Relaxed structures: Pb(111) on Al-ended Ti2AlC(0001) (211 MAX structure)

The metal film is strained to fit the substrate, and the learned potential PET-MAD placed it. DFT then relaxed the substrate's upper half and the film's two nearest planes, with the rest of the film rigid.

The substrate's slab alone (18 Al, 18 C and 36 Ti atoms), relaxed in r2SCAN+rVV10:
72
Lattice="-4.5741 -7.9226 0 9.1483 0 0 0 0 33.9948" pbc="T T F"
Ti -1.525 -6.162 5.5
Ti 1.524 -6.162 5.5
Ti 4.574 -6.162 5.5
Ti -0.001 -3.521 5.5
Ti 3.049 -3.521 5.5
Ti 6.098 -3.521 5.5
Ti 1.524 -0.88 5.5
Ti 4.574 -0.88 5.5
Ti 7.623 -0.88 5.5
C -3.05 -5.282 6.618
C -0.001 -5.282 6.618
C 3.049 -5.282 6.618
C -1.525 -2.641 6.618
C 1.524 -2.641 6.618
C 4.574 -2.641 6.618
C -0.001 0 6.618
C 3.049 0 6.618
C 6.098 0 6.618
Ti -3.05 -7.043 7.792
Ti -0.001 -7.043 7.792
Ti 3.049 -7.043 7.792
Ti -1.525 -4.402 7.792
Ti 1.524 -4.402 7.792
Ti 4.573 -4.402 7.792
Ti -0.001 -1.761 7.792
Ti 3.049 -1.761 7.792
Ti 6.098 -1.761 7.792
Al -1.525 -6.162 10.059
Al 1.525 -6.162 10.059
Al 4.574 -6.162 10.059
Al 0 -3.521 10.059
Al 3.049 -3.521 10.059
Al 6.099 -3.521 10.059
Al 1.525 -0.88 10.059
Al 4.574 -0.88 10.059
Al 7.624 -0.88 10.059
Ti -3.049 -7.042 12.334
Ti 0 -7.042 12.334
Ti 3.049 -7.042 12.334
Ti -1.525 -4.401 12.334
Ti 1.525 -4.401 12.334
Ti 4.574 -4.401 12.334
Ti 0 -1.76 12.334
Ti 3.049 -1.76 12.334
Ti 6.099 -1.76 12.334
C -3.05 -5.282 13.472
C 0 -5.282 13.472
C 3.049 -5.282 13.472
C -1.525 -2.641 13.472
C 1.524 -2.641 13.472
C 4.574 -2.641 13.472
C 0 0 13.472
C 3.049 0 13.472
C 6.098 0 13.472
Ti -1.525 -6.162 14.634
Ti 1.524 -6.162 14.634
Ti 4.574 -6.162 14.634
Ti -0.001 -3.521 14.634
Ti 3.049 -3.521 14.634
Ti 6.098 -3.521 14.634
Ti 1.524 -0.88 14.634
Ti 4.573 -0.88 14.634
Ti 7.623 -0.88 14.634
Al -3.05 -7.042 16.864
Al 0 -7.042 16.864
Al 3.049 -7.042 16.864
Al -1.525 -4.401 16.864
Al 1.524 -4.401 16.864
Al 4.574 -4.401 16.864
Al 0 -1.76 16.864
Al 3.049 -1.76 16.864
Al 6.098 -1.76 16.864

The strained film alone (28 Pb atoms), relaxed in r2SCAN+rVV10:
28
Lattice="-4.5741 -7.9226 0 9.1483 0 0 0 0 33.9948" pbc="T T F"
Pb 0.535 -7.279 19.056
Pb 3.803 -6.147 19.056
Pb -2.079 -5.016 19.056
Pb 1.189 -3.884 19.056
Pb 4.456 -2.752 19.056
Pb 7.723 -1.62 19.056
Pb 1.842 -0.488 19.056
Pb 2.496 -7.658 21.818
Pb -3.385 -6.527 21.818
Pb -0.118 -5.395 21.818
Pb 3.15 -4.263 21.818
Pb 6.417 -3.131 21.818
Pb 0.536 -1.999 21.818
Pb 3.803 -0.867 21.818
Pb -1.425 -6.902 24.809
Pb 1.843 -5.77 24.809
Pb 5.11 -4.638 24.809
Pb -0.771 -3.506 24.809
Pb 2.496 -2.374 24.809
Pb 5.763 -1.243 24.809
Pb 9.03 -0.111 24.809
Pb 0.536 -7.279 27.669
Pb 3.803 -6.147 27.669
Pb -2.078 -5.015 27.669
Pb 1.189 -3.884 27.669
Pb 4.456 -2.752 27.669
Pb 7.724 -1.62 27.669
Pb 1.842 -0.488 27.669
